Relaxed crystal structures

Ra2ScNbO6 (Fm-3m), relaxed in r2SCAN:
{"group": "Fm-3m", "cell": {"a": 8.335}, "sites": [["Ra", "8c", 0.25, 0.25, 0.25], ["Sc", "4a", 0, 0, 0], ["Nb", "4b", 0.5, 0.5, 0.5], ["O", "24e", 0.2582, 0, 0]]}
